Relaxed structures: amorphous W35B33Mo22Si10

A learned potential made each cell by melting and quenching, and DFT then relaxed it at 0 K.

A cell of the glass, with its volume free (B32Mo21Si10W34), relaxed in r2SCAN:
97
Lattice="10.6581 0 0 0 10.6581 0 0 0 10.6581" pbc="T T T"
W 3.812 2.533 0.044
W 3.395 5.218 0.294
Si 1.468 3.678 0.361
Mo 7.657 9.613 0.44
B 8.539 1.098 0.53
Mo 4.079 7.654 0.495
W 7.637 6.492 0.636
W 8.25 3.31 0.926
Mo 3.778 10.627 0.883
Mo 0.938 6.17 0.952
W 5.745 4.323 1.225
B 0.741 8.409 1.213
W 10.116 10.227 1.188
B 5.893 0.062 1.424
B 2.416 8.749 1.418
B 9.47 5.444 1.511
W 1.438 1.494 1.615
B 9.697 1.724 1.809
Mo 6.003 8.593 2.01
W 9.38 7.741 2.206
Mo 5.177 1.999 2.408
W 10.648 3.684 2.392
B 4.312 5.694 2.473
B 6.036 6.115 2.454
B 3.767 8.759 2.5
W 2.901 3.784 2.614
W 7.602 0.807 2.661
B 6.98 3.07 2.935
Mo 2.457 6.97 2.911
B 7.291 7.135 3.046
B 3.123 1.284 3.117
B 10.576 0.774 3.187
B 8.721 2.698 3.219
Mo 8.04 5.029 3.234
W 1.822 9.99 3.176
Si 10.588 5.931 3.403
Mo 4.89 10.334 3.562
Si 9.883 9.583 3.859
W 5.295 4.285 4.162
Mo 4.915 7.274 4.186
B 3.883 2.444 4.264
W 1.377 2.145 4.461
W 7.544 8.833 4.46
B 6.77 0.12 4.75
B 7.203 6.62 4.702
B 3.179 8.876 4.67
Mo 1.755 5.038 4.877
Mo 8.986 1.023 4.953
W 9.791 3.713 4.976
W 0.78 7.883 4.962
B 2.809 7.188 5.174
B 7.349 3.955 5.298
W 3.227 0.532 5.475
Mo 5.941 1.899 5.53
B 5.974 5.797 5.581
Mo 9.299 6.449 5.552
W 0.757 10.372 5.859
W 5.045 9.517 6.128
B 8.08 2.675 6.342
B 1.19 3.337 6.353
Mo 3.58 3.254 6.395
Mo 4.005 6.04 6.533
B 8.368 4.447 6.695
W 6.675 7.503 6.72
B 1.881 1.689 6.834
Si 7.307 10.368 6.76
Mo 9.283 9.041 6.888
B 2.147 4.895 7.112
W 2.589 8.699 7.103
W 10.292 1.79 7.164
W 6.171 4.376 7.254
W 10.55 4.8 7.379
Si 0.273 7.331 7.481
B 4.604 7.885 7.592
Si 6.523 1.568 7.994
W 3.977 0.963 8.171
B 3.664 4.736 8.341
W 8.376 6.122 8.285
Si 0.323 10.183 8.413
B 4.298 3.065 8.548
W 8.506 3.127 8.576
Mo 1.851 3.196 8.611
Mo 1.988 6.297 8.904
Si 7.652 8.373 8.938
Mo 8.533 0.168 9.024
B 3.567 7.899 8.985
W 5.328 9.39 8.99
W 5.297 6.356 9.121
B 4.993 4.18 9.649
Si 2.004 0.928 9.814
Si 7.039 4.565 9.768
W 10.093 8.105 9.874
W 10.019 4.856 10.042
W 1.993 9.119 9.964
Mo 10.37 1.98 10.211
W 6.361 1.495 10.526
B 6.174 7.988 10.512

A cell of the glass, with its volume free (B34Mo23Si10W36), relaxed in r2SCAN:
103
Lattice="10.8958 0 0 0 10.8958 0 0 0 10.8958" pbc="T T T"
B 7.632 0.712 0.033
B 4.274 0.078 0.108
Mo 9.759 7.542 0.086
Mo 7.36 9.282 0.213
W 9.848 1.858 0.413
B 3.018 9.816 0.534
B 1.345 10.395 0.57
Si 5.628 7.56 0.762
Si 5.743 3.544 0.946
B 10.727 3.697 0.869
B 0.094 9.286 1.039
W 0.729 5.581 1.061
W 5.887 1.113 1.233
Mo 2.659 1.104 1.529
W 3.291 4.115 1.544
W 3.204 6.966 1.565
Si 8.722 0.059 1.719
B 0.526 7.747 1.708
W 8.973 4.637 1.797
W 4.644 9.657 2.034
Si 8.017 2.337 2.159
Mo 5.669 5.598 2.249
B 10.049 6.689 2.244
Mo 7.783 7.124 2.222
W 1.798 9.454 2.523
W 0.549 3.157 2.885
B 1.866 5.138 2.894
Mo 9.664 8.962 2.857
B 4.911 7.508 2.991
Si 6.959 9.258 3.264
Mo 5.528 3.317 3.416
W 10.668 0.694 3.452
Si 5.066 0.987 3.522
Si 3.017 2.852 3.721
B 3.513 10.508 3.693
B 7.213 5.101 3.842
Mo 0.942 7.034 3.798
B 1.948 0.314 3.963
Mo 7.733 0.66 3.972
W 3.624 5.723 4.106
Mo 9.091 6.285 4.219
W 8.71 3.417 4.353
Mo 3.448 8.315 4.444
Mo 6.272 7.237 4.811
B 9.618 10.056 4.829
Si 1.296 4.72 4.899
B 9.758 8.325 5.013
B 10.771 3.168 5.091
W 5.287 10.175 5.201
W 0.893 9.448 5.263
Si 5.564 4.923 5.436
B 3.014 10.775 5.416
W 1.583 1.706 5.592
B 8.039 1.805 5.695
W 5.999 2.39 5.828
B 9.778 4.449 5.972
B 8.306 7.615 5.966
W 9.936 0.943 6.111
Mo 3.435 3.75 6.089
B 7.086 8.908 6.18
Mo 7.715 5.439 6.44
Mo 10.536 6.658 6.362
Mo 2.17 6.617 6.497
B 5.394 8.482 6.612
W 7.104 0.182 6.9
W 9.3 9.355 7.028
Mo 3.191 9.205 7.15
W 4.174 1.112 7.214
Mo 0.725 3.853 7.209
Mo 4.695 6.6 7.372
W 8.478 2.983 7.457
Si 0.978 10.634 7.486
B 9.721 4.945 7.659
B 5.178 9.973 7.669
W 5.706 4.075 7.9
B 6.169 1.958 8.172
B 2.464 2.412 8.197
W 0.618 8.301 8.187
W 3.049 4.629 8.512
B 6.622 6.162 8.546
W 8.902 6.841 8.526
W 6.798 8.469 8.466
B 2.747 7.585 8.561
W 0.206 1.766 8.672
B 7.733 4.805 8.739
W 8.562 0.328 9.006
Mo 0.863 5.893 9.091
B 8.867 8.957 9.324
B 9.203 2.369 9.37
W 5.879 0.203 9.467
W 2.601 0.293 9.454
W 9.742 4.41 9.907
B 3.223 6.672 9.895
W 4.328 8.78 9.905
Mo 10.677 10.137 9.915
W 4.291 2.408 9.953
W 7.217 2.874 10.014
W 4.969 5.341 10.309
W 1.642 3.108 10.53
Mo 1.661 8.173 10.629
B 2.594 5.294 10.695
Mo 7.471 5.969 10.723
B 0.95 1.009 10.808

A cell of the glass, with its volume free (B32Mo21Si10W34), relaxed in r2SCAN:
97
Lattice="10.6523 0 0 0 10.6523 0 0 0 10.6523" pbc="T T T"
W 3.62 7.023 0.157
B 5.485 1.824 0.441
W 4.673 4.081 0.4
W 6.453 6.306 0.388
B 4.74 0.119 0.609
Mo 7.595 2.602 0.638
Si 0.265 10.504 0.624
B 1.651 7.701 0.792
W 2.698 9.899 0.751
W 1.503 2.287 0.865
W 10.282 7.07 1.092
W 1.911 5.241 1.313
Mo 5.155 8.622 1.508
Mo 6.736 0.221 1.618
Si 7.698 8.23 1.565
Mo 9.967 4.178 1.889
B 0.88 8.837 1.879
Mo 9.742 1.496 2.09
W 3.935 1.673 2.185
Mo 7.02 4.544 2.264
W 9.471 9.503 2.494
B 3.369 3.911 2.611
Mo 4.595 5.811 2.557
B 6.554 6.865 2.598
B 6.31 2.216 2.713
Mo 2.794 7.983 2.782
B 5.137 3.549 2.917
B 0.42 5.931 2.943
B 3.748 10.163 2.9
Mo 1.522 0.186 2.96
B 8.243 2.826 2.987
W 8.767 6.529 3.284
W 1.477 2.937 3.5
Mo 7.905 0.801 3.917
B 8.592 4.268 3.863
B 4.625 9.081 3.874
W 2.352 5.6 4.109
W 0.535 8.01 4.137
W 6.873 8.68 4.102
B 6.324 6.281 4.233
W 5.189 0.619 4.41
B 9.091 8.566 4.45
B 2.97 1.32 4.465
Si 10.333 10.58 4.55
W 6.734 3.176 4.785
W 3.961 3.327 4.83
Mo 9.689 2.539 4.917
Mo 10.387 5.085 4.949
B 7.661 5.262 4.919
W 2.701 9.688 5.029
W 4.379 7.175 5.058
B 7.143 10.305 5.547
B 8.906 0.253 5.938
W 8.928 7.061 5.977
Mo 1.287 1.369 6.05
B 3.532 5.487 6.189
W 1.812 4.051 6.285
Si 6.464 7.554 6.349
W 5.889 5.162 6.445
W 1.533 6.976 6.47
W 5.135 9.675 6.533
B 5.276 2.834 6.598
Mo 0.086 9.442 6.736
W 7.135 1.431 6.775
W 8.417 4.184 6.949
B 10.463 3.322 6.957
Mo 3.713 1.208 7.057
Si 2.606 9.304 7.447
W 7.978 9.421 7.408
W 9.785 1.303 7.718
Mo 3.943 7.084 7.887
B 9.872 7.706 7.917
Mo 10.534 5.397 8.046
W 3.93 4.097 8.059
B 6.022 8.437 8.185
B 6.26 0.024 8.417
Mo 7.763 6.812 8.45
W 1.353 2.846 8.6
Mo 5.835 2.384 8.832
Si 8.191 2.7 8.886
Si 6.522 4.694 9.021
W 1.389 0.167 9.062
Si 2.109 5.554 9.107
Mo 1.186 7.961 9.201
Si 9.74 9.722 9.167
W 4.305 9.57 9.29
B 4.799 5.77 9.494
B 9.787 6.957 9.513
B 5.466 7.581 9.564
W 3.571 1.653 9.899
B 5.955 0.479 10.038
Mo 7.1 9.096 10.024
B 2.688 3.771 10.163
Si 9.989 2.317 10.292
W 8.786 4.965 10.286
B 0.443 4.236 10.373
B 8.424 7.242 10.5

A cell of the glass, with its volume free (B34Mo23Si10W36), relaxed in r2SCAN:
103
Lattice="10.8481 0 0 0 10.8481 0 0 0 10.8481" pbc="T T T"
W 7.498 1.976 0.116
Mo 3.208 8.922 0.083
Mo 3.901 4.534 0.422
W 1.118 7.232 0.355
Si 9.81 8.383 0.364
W 9.285 10.734 0.447
Si 10.47 5.305 0.613
W 0.757 3.038 0.843
Mo 5.201 0.082 0.875
Mo 7.418 8.573 1.025
B 9.547 2.033 1.198
B 1.671 5.175 1.159
Si 3.407 2.208 1.446
B 0.057 0.929 1.552
Si 5.802 3.111 1.606
W 8.47 4.08 1.596
B 2.985 10.698 1.565
B 7.368 10.706 1.604
Si 5.173 8.297 1.739
W 0.958 9.577 1.69
Mo 6.332 5.702 1.925
W 3.396 6.585 1.863
Mo 9.288 6.861 2.194
W 7.598 1.637 2.875
W 1.717 1.067 3.004
B 10.215 4.837 3.003
Mo 9.406 10.199 3.019
W 1.94 4.027 3.064
W 0.974 6.582 3.096
B 7.031 7.318 3.204
W 3.648 9.581 3.29
Mo 4.753 1.309 3.399
W 10.232 2.558 3.388
B 6.998 3.83 3.497
Mo 6.465 9.617 3.546
Mo 4.562 4.197 3.603
B 8.376 8.246 3.724
B 2.734 7.674 3.819
B 2.997 5.822 4.052
W 8.266 5.446 4.195
W 4.923 7.038 4.166
B 3.118 2.445 4.29
W 1.119 9.238 4.393
B 8.943 0.94 4.557
B 6.222 2.683 4.572
B 1.385 2.59 4.843
B 4.814 10.659 4.901
W 10.099 7.224 4.982
W 0.188 4.631 5.128
W 0.124 0.736 5.367
W 8.954 9.608 5.4
Mo 6.818 0.613 5.462
W 2.801 0.408 5.626
W 8.474 2.868 5.603
B 4.092 5.548 5.562
W 7.171 7.404 5.564
Mo 2.176 6.823 5.87
Mo 6.093 4.655 6.04
W 2.97 3.768 6.06
W 4.736 8.988 6.222
B 6.106 2.492 6.321
B 2.449 9.017 6.319
B 5.159 6.682 6.489
W 8.983 5.164 6.877
B 0.028 6.681 6.99
Mo 0.265 9.02 7.092
Si 8.913 7.727 7.202
Si 7.042 9.578 7.157
W 0.407 3.053 7.327
W 9.2 0.642 7.398
B 1.822 5.093 7.388
W 5.165 0.703 7.518
B 4.915 3.096 7.499
B 9.167 2.925 7.723
Si 0.921 0.605 7.901
B 0.125 5.195 7.99
B 5.219 7.407 8.046
Mo 2.981 2.024 8.134
Mo 4.036 5.474 8.173
W 7.162 2.507 8.312
W 2.918 9.899 8.304
Mo 7.092 6.217 8.37
Mo 1.835 7.324 8.462
B 3.88 7.789 9.041
Mo 8.497 9.139 9.142
W 10.119 6.856 9.178
W 5.654 9.242 9.244
B 8.144 0.515 9.351
B 1.225 2.564 9.432
B 6.153 0.662 9.533
Mo 9.248 4.29 9.521
B 4.235 0.241 9.604
W 10.032 1.776 9.645
W 1.546 4.822 9.663
Mo 0.499 9.682 9.676
W 4.848 2.406 9.985
B 2.668 2.938 10.238
Si 6.501 4.382 10.185
B 3.152 6.558 10.206
Mo 5.381 6.776 10.491
Mo 2.135 0.75 10.627
B 7.152 10.437 10.558
Si 8 6.273 10.779

A cell of the glass, with its volume free (B32Mo21Si10W34), relaxed in r2SCAN:
97
Lattice="10.6524 0 0 0 10.6524 0 0 0 10.6524" pbc="T T T"
Mo 2.413 8.026 0.032
Mo 4.758 9.817 0.176
Mo 7.84 10.624 0.208
Si 3.079 1.021 0.307
Si 0.651 3.638 0.29
B 7.584 4.06 0.367
B 3.548 5.95 0.408
W 6.769 7.813 0.659
W 10.337 8.779 0.667
Mo 9.544 5.252 0.87
Mo 0.155 0.908 1.151
B 0.5 6.9 1.302
B 4.468 5.42 1.745
Si 5.332 1.052 1.88
W 2.027 5.444 1.922
W 4.127 7.71 2.049
Mo 2.208 9.975 2.003
W 6.932 5.482 2.102
B 8.816 1.07 2.218
W 2.028 2.493 2.188
W 7.372 2.688 2.15
Mo 4.638 3.348 2.376
B 0.282 3.982 2.462
Mo 8.837 7.617 2.503
Mo 7.099 10.027 2.462
B 4.476 10.007 2.56
Mo 1.084 7.868 3.215
B 1.133 0.805 3.293
Si 6.344 7.785 3.266
W 9.974 10.107 3.277
W 9.345 5.026 3.731
B 3.404 9.17 3.749
B 5.761 2.006 3.866
W 10.193 2.347 3.901
W 4.826 5.693 3.909
B 2.428 6.271 3.948
W 3.635 0.982 3.969
B 7.24 6.23 4.271
W 7.838 1.061 4.411
B 1.655 1.961 4.439
W 6.926 3.919 4.44
B 4.256 7.783 4.366
Mo 2.07 4.112 4.472
B 9.654 7.195 4.49
Mo 5.535 9.888 4.759
W 8.106 8.811 4.872
Si 4.427 3.482 4.982
B 10.559 8.806 5.08
W 1.406 10.593 5.358
B 10.509 4.383 5.489
Mo 0.781 6.562 5.623
W 5.919 7.432 5.905
W 3.408 5.98 6.034
Mo 3.183 8.761 5.97
Mo 5.695 1.693 6.147
W 8.596 3.149 6.217
B 9.585 7.8 6.185
W 9.503 0.306 6.3
W 8.294 6.028 6.286
B 7.157 10.445 6.309
B 3.768 0.317 6.398
W 0.808 2.584 6.451
W 5.816 4.663 6.86
Mo 3.291 3.324 7.208
B 2.396 1.197 7.271
W 0.44 8.841 7.323
B 0.793 0.469 7.497
B 4.379 7.487 7.488
Si 10.123 4.879 7.599
W 5.362 9.633 7.64
W 8.179 8.739 7.676
Si 2.182 7.336 7.846
B 6.227 2.847 8.046
Mo 7.554 1.042 8.197
Si 9.742 2.261 8.237
W 4.313 1.332 8.584
Si 1.548 4.305 8.615
W 2.578 9.958 8.592
W 6.284 7.005 8.718
B 4.865 3.668 8.8
Mo 7.931 4.141 8.76
W 3.687 5.703 8.795
Si 8.819 6.578 8.931
B 4.089 8.183 9.07
B 9.974 8.232 9.131
Mo 1.368 1.787 9.248
W 10.052 10.484 9.191
B 6.069 0.188 9.493
B 6.691 9.189 9.484
W 0.579 6.409 9.662
W 6.01 2.333 10.387
Mo 3.247 3.517 10.434
B 7.597 5.829 10.452
B 4.666 7.304 10.479
B 1.333 10.164 10.473
W 9.068 2.367 10.595
Mo 5.552 5.021 10.552

A cell of the glass, with its volume free (B34Mo23Si10W36), relaxed in r2SCAN:
103
Lattice="10.8547 0 0 0 10.8547 0 0 0 10.8547" pbc="T T T"
Mo 4.107 7.892 0.059
Si 4.744 3.551 0.174
Si 5.403 10.112 0.184
W 8.168 10.577 0.382
Si 7.139 3.322 0.746
Mo 7.939 6.093 1.153
W 0.05 5.921 1.341
W 0.166 2.962 1.498
W 1.496 8.151 1.484
W 3.005 10.628 1.545
W 10.845 10.6 1.464
W 7.013 8.653 1.559
Mo 3.407 5.885 1.672
B 5.648 6.65 1.721
W 3.107 2.704 1.783
Mo 5.485 0.989 1.948
B 8.97 1.183 2.06
B 1.642 4.454 2.116
Si 9.63 8.157 2.085
B 7.441 0.062 2.383
B 1.421 1.267 2.356
W 5.728 4.487 2.355
Mo 8.695 3.787 2.536
Mo 4.583 8.459 2.609
B 1.491 6.034 3.021
B 9.229 5.963 3.026
B 0.628 9.153 3.365
W 9.093 10.065 3.551
B 0.972 10.847 3.58
W 7.218 6.859 3.655
W 10.445 1.715 3.759
W 7.462 1.764 3.79
Si 4.938 2.742 3.761
W 2.95 4.443 3.948
W 10.843 4.594 3.878
Mo 2.446 7.747 4.05
W 2.782 1.395 4.15
Si 4.752 6.288 4.082
W 6.352 9.88 4.06
Si 3.794 10.073 4.168
W 10.268 7.408 4.395
B 5.225 0.943 4.614
B 8.819 5.459 4.85
B 1.368 6.003 4.895
B 8.124 8.597 4.874
B 10.62 10.811 4.981
Mo 6.588 4.457 5.116
B 8.843 0.707 5.49
Si 1.172 3.096 5.482
W 9.08 3.167 5.52
W 1.702 9.977 5.629
W 4.418 8.199 5.994
Mo 3.973 2.893 6.052
W 3.376 5.56 6.216
W 6.749 1.576 6.328
Mo 9.676 9.417 6.347
Mo 8.08 7.079 6.44
B 2.225 1.383 6.503
Mo 10.588 5.371 6.523
Mo 6.824 9.625 6.491
W 4.262 0.151 6.593
B 8.366 4.951 6.719
W 1.506 7.374 6.743
W 10.707 1.22 6.789
B 5.789 3.428 7.143
B 7.484 3.565 7.125
B 8.499 0.216 7.297
W 6.057 5.58 7.493
B 6.044 7.872 7.531
B 2.847 9.069 7.462
B 0.741 9.389 7.594
B 5.105 1.988 7.93
W 1.534 3.233 7.929
B 3.355 1.899 7.958
Si 10.179 7.679 8.12
B 2.194 5.378 8.153
W 9.448 3.475 8.275
Mo 3.944 6.902 8.424
W 2.057 0.158 8.469
Mo 4.089 4.044 8.586
W 7.906 8.94 8.686
W 4.736 9.476 8.684
Mo 6.675 0.413 8.824
W 8.333 5.904 8.945
B 0.013 1.775 8.95
Mo 10.218 10.433 9.104
Mo 6.713 3.18 9.183
B 6.099 7.481 9.22
Mo 0.374 5.686 9.314
W 1.684 8.308 9.391
B 0.295 3.29 9.904
Mo 4.249 1.335 10.005
B 3.166 10.076 10.28
Mo 5.849 5.681 10.439
B 7.416 7.487 10.364
Mo 2.284 4.334 10.516
W 9.636 8.022 10.532
Mo 9.216 2.006 10.622
W 1.455 1.445 10.693
Si 9.423 4.485 10.731
B 1.441 9.986 10.739
B 6.671 1.422 10.777
B 1.999 6.581 10.791
